Relaxed structures from a DFT study of interstitial H in amorphous Ga-Zn oxide (Ga:Zn = 1:1)

They can include metastable forms and reference structures, such as a clean host or a free molecule. Learned potentials proposed many of the starting structures, and made any amorphous part.

A periodic cell (Ga36O90Zn36), relaxed in r2SCAN:
162
Lattice="12.6413 0 0 0 12.6413 0 0 0 12.6413" pbc="T T T"
Zn 2.721 6.381 0.04
O 11.497 1.589 0.147
O 7.89 11.949 0.059
Ga 10.486 3.028 0.433
Zn 8.854 7.902 0.355
O 5.612 9.77 0.382
O 3.944 2.634 0.547
O 11.438 4.614 0.613
Ga 4.239 10.971 0.832
O 8.882 5.695 0.965
Ga 11.662 9.422 1.123
O 6.418 4.464 1.161
O 10.852 7.733 1.233
O 11.025 11.211 1.208
Zn 12.255 0.333 1.327
Zn 7.246 0.682 1.298
Zn 2.651 1.244 1.323
O 2.408 7.735 1.268
Zn 7.261 10.714 1.509
O 1.37 12.379 1.477
Zn 6.305 8.137 1.607
O 9.158 2.861 1.702
Ga 5.329 3.065 1.691
Ga 10.842 5.974 1.839
O 8.077 8.975 1.818
O 5.58 11.84 1.962
Ga 8.074 4.416 2.114
O 1.478 2.643 2.376
O 0.425 9.461 2.374
O 6.645 2.021 2.53
O 3.387 10.463 2.531
Ga 1.59 10.934 2.541
O 12.624 5.868 2.628
Zn 3.515 8.381 2.738
O 8.383 12.053 2.713
Ga 10.179 11.738 2.841
Ga 0.657 4.188 2.969
O 11.268 0.605 3.092
O 3.613 1.013 3.067
Zn 10.111 2.188 3.227
O 9.882 5.085 3.175
Zn 0.775 7.574 3.186
O 5.323 7.834 3.15
O 4.413 3.632 3.268
Ga 4.67 12.242 3.523
Zn 8.957 8.95 3.554
Ga 2.83 2.627 3.726
O 10.472 10.201 3.733
O 7.253 4.585 3.799
O 11.846 3.246 3.896
O 2.483 7.499 4.192
Ga 7.091 1.798 4.273
O 2.019 4.363 4.263
O 0.967 11.434 4.256
Zn 12.556 1.435 4.501
O 9.612 7.458 4.5
O 7.305 9.607 4.451
Zn 12.195 10.108 4.483
Zn 7.63 11.443 4.467
O 6.211 0.126 4.649
O 8.879 1.683 4.633
Ga 5.593 4.226 4.59
Ga 10.887 4.631 4.669
Zn 8.467 5.836 4.698
Ga 6.132 8.271 4.768
Ga 2.926 5.841 4.87
O 0.013 8.35 5.034
O 1.883 1.581 5.134
O 3.862 11.814 5.229
O 4.663 5.55 5.438
Ga 2.081 12.312 5.407
O 5.99 2.632 5.502
O 11.84 5.93 5.49
O 7.136 6.93 5.678
Ga 10.983 7.635 5.666
O 9.481 4.388 5.835
O 9.035 11.651 5.781
Ga 9.668 0.737 6.017
O 11.485 0.919 6.035
Zn 5.171 0.839 6.122
Zn 1.66 8.209 6.181
O 4.962 8.454 6.16
O 2.119 6.188 6.536
Zn 4.227 10.176 6.475
O 10.804 9.352 6.696
O 2.365 9.831 6.936
Zn 5.379 6.689 6.992
Ga 9.242 10.362 7.047
Zn 2.445 1.946 7.117
Zn 0.245 5.88 7.08
O 1.44 12.496 7.131
Ga 8.156 7.385 7.193
O 3.495 3.573 7.337
O 9.904 6.829 7.258
Ga 10.082 4.986 7.454
O 7.934 9.147 7.593
O 4.263 1.02 7.743
O 9.047 1.111 7.668
Zn 12.375 1.053 7.7
O 11.791 4.494 7.945
Ga 2.956 5.186 7.876
O 5.352 10.994 7.853
O 0.367 7.662 7.976
Ga 11.815 9.041 8.23
Ga 1.716 10.998 8.195
O 7.025 6.402 8.278
Zn 7.725 2.103 8.387
O 1.059 2.228 8.388
O 4.244 6.263 8.555
Zn 4.586 2.796 8.736
O 6.425 3.334 8.73
Zn 6.353 9.6 8.694
O 9.465 11.156 8.671
O 9.089 4.219 8.817
O 0.134 10.473 8.907
Ga 4.531 12.222 8.913
Ga 0.452 3.749 9.076
Ga 7.334 4.868 9.153
O 1.62 5.16 9.157
Ga 9.71 0.215 9.339
O 11.166 1.44 9.294
O 2.907 11.556 9.535
Zn 0.993 6.999 9.719
O 10.779 8.73 9.664
Zn 10.435 3.204 9.819
O 5.281 8.46 10.027
Zn 9.214 9.807 10.106
O 8.216 1.068 10.155
Ga 4.088 7.082 10.19
O 5.431 0.155 10.376
O 7.29 10.144 10.443
O 3.916 2.572 10.508
O 12.214 3.606 10.68
O 2.438 7.634 10.822
Zn 12.174 10.804 10.764
O 10.607 12.024 10.874
Zn 7.149 12.148 10.922
Zn 11.999 0.988 11.027
O 7.29 4.763 11.01
O 12.372 6.601 11.153
O 0.73 12.317 11.226
Zn 7.682 2.589 11.349
O 9.525 6.853 11.252
Ga 11.06 7.933 11.319
Ga 2.44 11.818 11.362
Ga 6.25 8.975 11.486
O 9.47 3.468 11.569
O 4.29 5.771 11.576
Ga 4.761 1.419 11.695
Zn 3.252 3.87 11.703
Ga 8.922 5.282 11.791
Ga 0.022 4.947 11.89
O 9.789 9.38 12.01
O 12.485 9.265 12.053
Zn 6.051 5.638 12.33
O 2.88 10.324 12.319
O 1.741 4.76 12.434
Zn 1.758 8.796 12.355
Zn 9.675 11.336 12.408
O 3.683 0.065 12.495
O 6.398 1.813 12.472
O 6.805 7.467 12.458

A periodic cell (Ga36HO90Zn36, charge +1), relaxed in r2SCAN:
163
Lattice="12.6413 0 0 0 12.6413 0 0 0 12.6413" pbc="T T T"
O 11.32 1.385 0.011
Zn 2.763 6.262 0.033
O 7.966 12.028 0.152
Ga 10.482 2.92 0.347
O 5.607 9.828 0.412
Zn 8.86 7.818 0.498
O 3.914 2.608 0.576
O 11.495 4.454 0.709
Zn 12.336 12.568 0.741
O 8.969 5.658 0.937
O 6.55 4.398 1.018
Ga 11.561 9.229 1.018
Ga 4.138 10.862 0.984
O 11.075 11.086 1.221
Zn 7.759 0.968 1.298
O 2.513 7.594 1.27
Zn 2.685 1.177 1.4
Ga 5.497 2.975 1.494
O 10.77 7.609 1.486
O 9.107 2.73 1.628
Zn 7.159 10.881 1.567
Zn 6.29 8.24 1.669
O 8.044 9.11 1.824
Ga 10.861 5.844 1.906
O 1.234 12.435 1.922
Ga 8.135 4.411 2.058
O 5.403 11.762 2.135
O 0.37 9.289 2.254
O 1.45 2.669 2.4
O 6.62 1.922 2.568
O 3.219 10.296 2.576
O 12.609 5.831 2.739
Ga 1.434 10.726 2.686
O 8.444 12.131 2.728
Zn 3.476 8.296 2.796
Ga 10.252 11.71 2.815
O 11.253 0.589 2.938
O 4.587 3.762 3.078
Zn 10.206 2.157 3.156
Ga 0.565 4.165 3.156
O 9.832 4.938 3.211
Zn 0.666 7.591 3.239
O 5.319 7.845 3.207
Zn 0.414 1.106 3.265
O 3.519 1.121 3.278
Ga 3.022 2.897 3.481
Zn 8.964 9.009 3.527
O 7.224 4.938 3.589
Ga 4.676 12.388 3.672
O 10.444 10.245 3.831
O 11.804 3.192 3.961
Ga 7.09 1.784 4.3
O 2.104 4.341 4.269
O 2.401 7.488 4.272
Ga 5.687 4.419 4.431
O 9.627 7.477 4.432
Zn 7.648 11.473 4.403
O 7.32 9.641 4.513
O 0.95 11.06 4.476
O 8.916 1.819 4.556
Zn 8.437 5.985 4.604
O 6.197 0.177 4.824
Ga 10.702 4.418 4.764
Ga 6.139 8.308 4.802
Ga 2.941 5.865 4.932
O 1.324 1.246 4.994
Zn 11.947 10.137 4.969
O 12.568 8.258 5.112
O 3.83 11.742 5.278
O 6.348 2.998 5.442
H 0.478 1.306 5.506
O 4.671 5.545 5.453
Ga 2 12.171 5.473
O 11.649 5.725 5.629
Ga 10.961 7.504 5.629
O 7.161 6.976 5.729
O 8.978 11.799 5.747
Ga 9.694 0.846 5.937
O 9.281 4.406 6.016
O 11.48 0.826 6.148
Zn 1.583 8.148 6.236
O 4.981 8.419 6.212
Zn 5.28 0.003 6.52
O 2.126 6.086 6.6
Zn 4.124 10.027 6.557
O 10.865 9.613 6.709
Zn 7.751 3.201 6.827
Zn 5.422 6.665 7.045
Ga 9.244 10.545 7.024
Zn 0.283 5.771 7.095
O 2.307 9.738 7.054
O 9.951 6.995 7.234
Ga 8.174 7.527 7.214
O 8.697 1.584 7.31
O 1.75 12.501 7.254
Ga 10.194 5.154 7.491
O 3.429 3.378 7.552
O 7.977 9.297 7.565
Zn 12.112 1.254 7.801
Zn 2.568 1.65 7.79
O 11.818 4.37 7.933
Ga 2.988 5.065 7.948
O 5.304 11.011 7.892
O 4.484 0.936 7.983
O 0.278 7.592 8.001
Ga 11.794 9.037 8.23
O 6.574 3.68 8.293
Ga 1.729 10.966 8.289
O 7.049 6.655 8.373
O 4.249 6.221 8.567
O 9.191 11.552 8.552
O 0.921 2.045 8.689
Zn 4.95 2.81 8.698
Zn 6.445 9.615 8.759
Ga 9.076 0.709 8.882
O 9.2 4.587 8.919
O 0.151 10.432 8.966
Ga 7.392 5.052 9.14
Ga 0.429 3.704 9.184
O 1.597 5.105 9.174
Ga 4.538 12.139 9.172
O 10.761 1.488 9.275
O 10.662 8.845 9.632
O 2.835 11.571 9.682
Zn 10.344 3.329 9.838
Zn 0.98 6.949 9.761
Zn 9.35 10.237 10.036
O 5.294 8.516 10.072
O 7.937 1.111 10.214
Ga 4.109 7.097 10.185
O 4.18 2.53 10.49
O 7.398 10.146 10.511
O 12.102 3.603 10.723
O 5.339 12.482 10.733
O 2.446 7.61 10.802
Zn 12.217 10.592 10.843
Zn 11.53 0.686 10.864
O 10.563 11.614 10.906
O 7.23 4.75 10.962
Zn 7.205 12.136 11.03
O 12.253 6.511 11.101
Zn 7.496 2.684 11.239
O 9.398 6.844 11.183
Ga 10.942 7.863 11.194
O 4.322 5.74 11.536
Ga 6.298 9 11.537
Ga 2.336 11.774 11.485
O 0.57 12.242 11.53
O 9.391 3.457 11.582
Zn 3.328 3.816 11.608
Ga 4.749 1.322 11.802
Ga 8.888 5.259 11.756
Ga 12.637 4.902 11.926
O 12.549 9.069 12.024
O 1.763 4.685 12.293
Zn 6.06 5.688 12.332
O 9.982 9.203 12.263
Zn 1.783 8.676 12.442
O 2.791 10.295 12.434
O 6.807 7.492 12.538
Zn 9.624 11.149 12.524
O 3.512 0.077 12.626
O 6.377 1.845 12.581

A periodic cell (Ga36HO90Zn36, charge +1), relaxed in HSE06:
163
Lattice="12.6413 0 0 0 12.6413 0 0 0 12.6413" pbc="T T T"
O 11.334 1.399 0.015
Zn 2.765 6.265 0.004
O 7.97 12.022 0.159
Ga 10.485 2.926 0.346
O 5.613 9.824 0.417
Zn 8.875 7.814 0.502
O 3.924 2.613 0.59
O 11.497 4.459 0.7
Zn 12.334 12.559 0.739
O 8.977 5.657 0.931
O 6.568 4.394 1.008
Ga 11.573 9.222 1.013
Ga 4.139 10.839 0.996
O 2.526 7.591 1.248
O 11.076 11.076 1.229
Zn 7.757 0.962 1.305
Zn 2.69 1.166 1.402
Ga 5.514 2.977 1.484
O 10.789 7.6 1.475
O 9.12 2.739 1.632
Zn 7.157 10.878 1.571
Zn 6.306 8.239 1.67
O 8.055 9.107 1.824
Ga 10.871 5.841 1.902
O 1.233 12.421 1.925
Ga 8.146 4.418 2.053
O 5.383 11.756 2.143
O 0.365 9.284 2.263
O 1.449 2.674 2.4
O 6.617 1.919 2.568
O 3.208 10.271 2.566
Ga 1.434 10.714 2.693
O 8.446 12.126 2.731
O 12.605 5.816 2.752
Zn 3.472 8.272 2.79
Ga 10.254 11.715 2.813
O 11.255 0.589 2.925
O 4.604 3.773 3.063
Zn 10.208 2.153 3.168
Ga 0.565 4.157 3.171
O 9.835 4.952 3.207
O 5.322 7.842 3.201
Zn 0.424 1.099 3.257
O 3.514 1.136 3.286
Zn 0.653 7.585 3.253
Ga 3.038 2.919 3.438
Zn 8.961 9.023 3.54
O 7.228 4.954 3.572
Ga 4.677 12.41 3.675
O 10.434 10.269 3.849
O 11.795 3.206 3.966
Ga 7.089 1.79 4.296
O 2.118 4.337 4.254
O 2.394 7.473 4.267
Ga 5.696 4.433 4.417
O 9.628 7.485 4.437
Zn 7.651 11.484 4.416
O 7.297 9.653 4.488
O 0.963 11.037 4.482
O 8.909 1.802 4.558
Zn 8.436 5.99 4.606
O 6.191 0.191 4.825
Ga 10.702 4.438 4.758
Ga 6.134 8.312 4.791
Ga 2.939 5.859 4.93
O 1.265 1.205 5.009
Zn 11.946 10.129 4.967
O 12.558 8.252 5.126
O 3.827 11.749 5.268
O 6.363 3.017 5.425
O 4.67 5.544 5.438
H 0.404 1.221 5.501
Ga 1.997 12.161 5.474
Ga 10.951 7.505 5.64
O 11.635 5.729 5.651
O 7.163 6.994 5.721
O 8.964 11.797 5.773
Ga 9.682 0.84 5.943
O 9.281 4.413 6.004
O 11.464 0.831 6.156
Zn 1.581 8.141 6.239
O 4.983 8.425 6.199
Zn 5.264 12.637 6.52
O 2.12 6.076 6.59
Zn 4.122 10.022 6.57
O 10.863 9.612 6.723
Zn 7.747 3.197 6.831
Zn 5.414 6.671 7.034
Ga 9.248 10.543 7.038
Zn 0.277 5.774 7.115
O 2.311 9.727 7.069
O 9.936 6.994 7.232
Ga 8.164 7.53 7.213
O 8.697 1.58 7.316
O 1.772 12.486 7.255
Ga 10.19 5.156 7.478
O 3.424 3.386 7.565
O 7.977 9.298 7.571
Zn 12.083 1.276 7.809
Zn 2.559 1.655 7.779
O 11.802 4.365 7.936
Ga 2.983 5.072 7.942
O 5.295 11.017 7.899
O 4.477 0.938 7.984
O 0.276 7.596 8.006
Ga 11.799 9.04 8.234
O 6.576 3.675 8.3
Ga 1.735 10.962 8.293
O 7.043 6.642 8.356
O 4.234 6.234 8.558
O 9.197 11.552 8.559
O 0.912 2.057 8.672
Zn 4.943 2.811 8.699
Zn 6.45 9.633 8.771
Ga 9.07 0.707 8.886
O 9.196 4.586 8.902
O 0.159 10.429 8.965
Ga 7.395 5.05 9.134
O 1.577 5.114 9.145
Ga 0.424 3.708 9.177
Ga 4.529 12.149 9.173
O 10.749 1.489 9.286
O 10.677 8.848 9.64
O 2.835 11.57 9.685
Zn 10.346 3.341 9.834
Zn 0.985 6.951 9.768
Zn 9.356 10.233 10.039
O 5.306 8.51 10.081
O 7.936 1.109 10.214
Ga 4.119 7.098 10.18
O 4.188 2.534 10.5
O 7.4 10.147 10.523
O 12.104 3.617 10.714
O 5.336 12.489 10.728
O 2.46 7.606 10.8
Zn 12.215 10.59 10.84
Zn 11.517 0.682 10.877
O 10.558 11.609 10.917
O 7.244 4.755 10.954
Zn 7.198 12.143 11.043
O 12.263 6.518 11.113
Zn 7.502 2.685 11.24
O 9.415 6.833 11.179
Ga 10.946 7.858 11.195
O 4.335 5.742 11.526
Ga 6.304 8.998 11.543
Ga 2.339 11.783 11.485
O 0.572 12.234 11.532
O 9.396 3.461 11.583
Zn 3.34 3.813 11.628
Ga 4.749 1.324 11.801
Ga 8.892 5.259 11.756
Ga 12.64 4.903 11.922
O 12.561 9.076 12.028
O 1.762 4.687 12.278
Zn 6.072 5.689 12.322
O 9.996 9.194 12.263
Zn 1.801 8.69 12.437
O 2.81 10.309 12.426
O 6.816 7.494 12.536
Zn 9.627 11.136 12.535
O 3.502 0.098 12.61
O 6.377 1.843 12.578

A periodic cell (Ga36HO90Zn36, charge +1), relaxed in r2SCAN:
163
Lattice="12.6413 0 0 0 12.6413 0 0 0 12.6413" pbc="T T T"
O 11.264 1.341 0.005
Zn 2.67 6.276 0.062
O 7.956 11.999 0.14
Ga 10.432 2.877 0.332
O 5.621 9.813 0.384
Zn 8.872 7.769 0.523
O 3.93 2.602 0.567
O 11.474 4.408 0.581
Zn 12.349 0.015 0.801
Ga 4.182 10.918 0.924
O 8.937 5.553 0.981
O 6.384 4.404 1.137
Ga 11.538 9.237 1.056
Zn 7.682 0.982 1.247
O 11.06 11.143 1.247
Zn 2.604 1.251 1.423
O 2.352 7.59 1.351
O 10.825 7.532 1.487
Zn 7.184 10.846 1.546
O 9.077 2.67 1.606
Zn 6.282 8.235 1.643
O 1.348 12.369 1.603
Ga 5.308 3.016 1.711
O 8.052 9.075 1.834
Ga 10.896 5.746 1.863
Ga 8.03 4.312 2.055
O 5.477 11.706 2.131
O 0.318 9.393 2.369
O 1.57 2.693 2.48
O 3.271 10.314 2.544
O 6.627 1.998 2.567
Ga 1.51 10.848 2.568
O 0.002 5.739 2.693
O 8.395 12.157 2.722
Zn 3.492 8.325 2.799
Ga 10.163 11.708 2.795
O 11.172 0.651 3.026
Zn 0.787 7.517 3.056
O 3.606 1.006 3.151
Zn 10.21 2.393 3.232
Ga 0.695 4.131 3.171
O 9.977 4.676 3.161
O 5.333 7.879 3.202
O 4.471 3.611 3.342
Zn 8.957 8.94 3.532
H 11.918 0.542 3.634
Ga 4.652 12.267 3.645
O 7.256 4.838 3.665
Ga 2.897 2.618 3.84
O 10.399 10.252 3.825
O 2.431 7.452 4.238
Ga 7.074 1.763 4.298
O 11.949 3.262 4.291
O 0.952 11.371 4.305
O 9.65 7.386 4.382
Zn 7.626 11.459 4.391
O 8.907 1.819 4.548
O 2.052 4.306 4.477
Ga 5.679 4.362 4.537
Zn 12.158 10.064 4.46
O 7.38 9.619 4.574
Zn 8.408 5.948 4.684
O 6.184 0.148 4.801
Ga 10.769 4.612 4.819
Ga 6.145 8.314 4.808
Ga 2.952 5.837 4.961
O 12.616 8.321 5.057
O 2.063 1.604 5.328
O 3.799 11.715 5.306
Ga 2.003 12.339 5.435
O 6.378 2.938 5.528
O 4.705 5.593 5.472
O 11.696 5.939 5.582
Ga 10.933 7.688 5.644
Zn 0.211 2.305 5.731
O 8.986 11.805 5.722
O 7.152 6.992 5.75
Ga 9.709 0.846 5.902
O 9.294 4.463 6.02
O 11.518 0.898 6.066
Zn 1.613 8.187 6.151
O 4.988 8.452 6.212
Zn 5.265 0.025 6.488
O 2.15 6.192 6.623
Zn 4.124 10.058 6.551
O 10.771 9.445 6.682
Zn 7.783 3.139 6.89
Ga 9.217 10.478 6.938
Zn 0.274 5.922 7.055
Zn 5.394 6.702 7.067
O 2.345 9.681 7.105
O 1.392 12.389 7.205
O 8.827 1.58 7.339
Zn 2.675 1.928 7.269
O 9.881 7.019 7.254
Ga 8.118 7.536 7.267
O 3.612 3.582 7.522
Ga 10.113 5.222 7.545
O 7.911 9.311 7.589
Zn 12.333 0.687 7.826
O 0.821 2.369 7.756
O 11.771 4.53 7.844
O 4.345 0.985 7.871
O 5.281 11.086 7.878
Ga 2.993 5.186 7.98
O 0.267 7.642 8.045
Ga 11.725 9.028 8.241
Ga 1.682 10.898 8.277
O 6.662 3.516 8.441
O 7.033 6.569 8.386
O 9.361 11.478 8.464
O 4.246 6.323 8.621
Zn 4.925 2.816 8.748
Zn 6.387 9.7 8.771
Ga 9.232 0.612 8.852
Ga 0.399 3.709 8.922
O 0.056 10.467 8.939
O 9.214 4.527 8.968
Ga 4.445 12.226 9.117
O 10.984 1.336 9.167
Ga 7.394 4.992 9.19
O 1.582 5.088 9.159
O 2.782 11.589 9.646
O 10.648 8.809 9.688
Zn 10.403 3.197 9.769
Zn 0.962 6.94 9.761
Zn 9.341 10.219 9.997
O 5.288 8.558 10.088
O 8.151 1.041 10.214
Ga 4.101 7.151 10.251
O 4.146 2.547 10.505
O 12.225 3.466 10.541
O 7.415 10.16 10.495
O 5.378 12.6 10.594
O 2.409 7.602 10.843
Zn 11.539 0.625 10.883
Zn 12.214 10.565 10.856
O 10.542 11.571 10.895
O 7.238 4.731 11.022
Zn 7.2 12.168 11.018
Zn 7.54 2.626 11.14
O 12.227 6.447 11.066
Ga 10.964 7.839 11.25
O 9.407 6.833 11.288
O 0.566 12.237 11.447
O 9.441 3.421 11.505
Ga 6.339 8.993 11.528
Ga 2.335 11.797 11.502
Zn 3.335 3.837 11.634
O 4.291 5.799 11.608
Ga 4.782 1.354 11.812
Ga 0.001 4.797 11.796
Ga 8.917 5.21 11.774
O 12.547 9.052 12.065
O 1.743 4.67 12.281
Zn 6.044 5.656 12.368
Zn 1.79 8.706 12.436
O 10.016 9.19 12.355
O 2.835 10.284 12.386
O 6.453 1.808 12.487
O 6.818 7.472 12.533
Zn 9.621 11.141 12.515
O 3.593 0.057 12.598

A periodic cell (Ga36HO90Zn36, charge +1), relaxed in HSE06:
163
Lattice="12.6413 0 0 0 12.6413 0 0 0 12.6413" pbc="T T T"
O 11.278 1.357 0.009
Zn 2.666 6.278 0.013
O 7.958 11.995 0.151
Ga 10.427 2.879 0.328
O 5.623 9.81 0.392
Zn 8.883 7.769 0.524
O 3.944 2.595 0.576
O 11.468 4.405 0.57
Zn 12.347 0.008 0.799
Ga 4.181 10.909 0.926
O 8.94 5.551 0.975
O 6.391 4.396 1.133
Ga 11.541 9.236 1.051
Zn 7.672 0.979 1.25
O 2.344 7.575 1.333
O 11.061 11.139 1.259
Zn 2.61 1.24 1.431
O 10.85 7.521 1.468
O 9.083 2.682 1.611
Zn 6.303 8.238 1.645
Zn 7.182 10.845 1.556
O 1.353 12.355 1.591
Ga 5.312 3.021 1.719
O 8.066 9.072 1.835
Ga 10.903 5.74 1.853
Ga 8.034 4.321 2.05
O 5.462 11.687 2.149
O 0.318 9.385 2.371
O 1.576 2.692 2.48
O 3.257 10.279 2.511
O 6.62 1.99 2.572
Ga 1.516 10.843 2.563
O 0.008 5.717 2.677
O 8.396 12.146 2.73
Zn 3.506 8.314 2.798
Ga 10.162 11.707 2.802
Zn 0.861 7.477 2.912
O 11.168 0.646 3.034
O 3.612 1.013 3.158
Zn 10.203 2.391 3.24
Ga 0.696 4.118 3.173
O 9.985 4.69 3.157
O 5.341 7.861 3.193
O 4.478 3.609 3.344
Zn 8.957 8.955 3.548
H 11.899 0.536 3.652
O 7.255 4.85 3.652
Ga 4.676 12.297 3.656
Ga 2.899 2.622 3.835
O 10.405 10.264 3.836
O 2.416 7.436 4.207
Ga 7.078 1.775 4.301
O 11.949 3.273 4.29
O 0.969 11.371 4.292
O 9.645 7.398 4.398
Zn 12.181 10.036 4.419
Zn 7.634 11.47 4.412
O 2.059 4.304 4.463
Ga 5.683 4.375 4.528
O 7.351 9.63 4.543
O 8.905 1.804 4.552
Zn 8.408 5.948 4.694
O 6.189 0.166 4.812
Ga 10.78 4.632 4.808
Ga 6.141 8.313 4.797
Ga 2.941 5.84 4.952
O 12.6 8.35 5.14
O 2.064 1.603 5.322
O 3.807 11.721 5.296
Ga 2.01 12.337 5.426
O 6.395 2.961 5.518
O 4.692 5.589 5.461
O 11.684 5.951 5.598
Zn 0.207 2.294 5.72
O 7.147 7.002 5.745
Ga 10.922 7.7 5.662
O 8.981 11.8 5.751
Ga 9.701 0.84 5.911
O 9.305 4.466 6
O 11.507 0.902 6.066
Zn 1.612 8.194 6.153
O 4.976 8.452 6.186
Zn 5.26 0.014 6.497
O 2.141 6.196 6.609
Zn 4.127 10.055 6.564
O 10.734 9.436 6.726
Zn 7.771 3.124 6.911
Ga 9.204 10.476 6.968
Zn 0.26 5.947 7.071
Zn 5.382 6.711 7.053
O 2.353 9.683 7.118
O 1.392 12.384 7.19
O 8.825 1.572 7.346
Zn 2.669 1.937 7.261
O 9.861 7.01 7.258
Ga 8.105 7.536 7.267
O 3.597 3.59 7.539
Ga 10.109 5.218 7.526
O 7.888 9.307 7.587
Zn 12.329 0.693 7.818
O 0.814 2.369 7.754
O 11.763 4.532 7.845
O 4.337 0.987 7.871
O 5.273 11.091 7.889
Ga 2.983 5.2 7.968
O 0.263 7.644 8.079
Ga 11.726 9.031 8.25
Ga 1.681 10.906 8.272
O 7.022 6.556 8.371
O 6.652 3.516 8.456
O 9.331 11.476 8.487
O 4.226 6.341 8.608
Zn 4.909 2.819 8.755
Zn 6.39 9.715 8.791
Ga 9.23 0.609 8.862
Ga 0.394 3.713 8.909
O 9.204 4.515 8.941
O 0.06 10.471 8.933
O 1.569 5.095 9.136
Ga 4.436 12.236 9.12
O 10.978 1.33 9.174
Ga 7.396 4.992 9.185
O 2.774 11.604 9.642
O 10.668 8.818 9.71
Zn 10.403 3.205 9.762
Zn 0.963 6.935 9.778
Zn 9.345 10.212 10.012
O 5.293 8.552 10.1
O 8.146 1.044 10.213
Ga 4.112 7.146 10.246
O 4.143 2.536 10.516
O 12.225 3.476 10.527
O 7.415 10.157 10.513
O 5.373 12.597 10.594
Zn 12.208 10.567 10.848
Zn 11.539 0.624 10.892
O 2.424 7.585 10.858
O 10.537 11.574 10.907
O 7.252 4.739 11.015
Zn 7.197 12.178 11.03
Zn 7.542 2.629 11.138
O 12.241 6.451 11.094
O 9.425 6.827 11.29
Ga 10.973 7.836 11.261
O 0.57 12.234 11.446
O 9.444 3.427 11.502
Ga 6.338 8.992 11.537
Ga 2.338 11.804 11.499
O 4.305 5.794 11.597
Zn 3.338 3.821 11.656
Ga 4.785 1.349 11.816
Ga 0 4.788 11.794
Ga 8.922 5.212 11.773
O 12.554 9.063 12.07
O 1.739 4.66 12.272
Zn 6.055 5.656 12.363
Zn 1.8 8.723 12.424
O 10.028 9.188 12.361
O 2.854 10.289 12.362
O 6.457 1.798 12.479
O 6.823 7.474 12.531
Zn 9.626 11.141 12.529
O 3.595 0.056 12.597
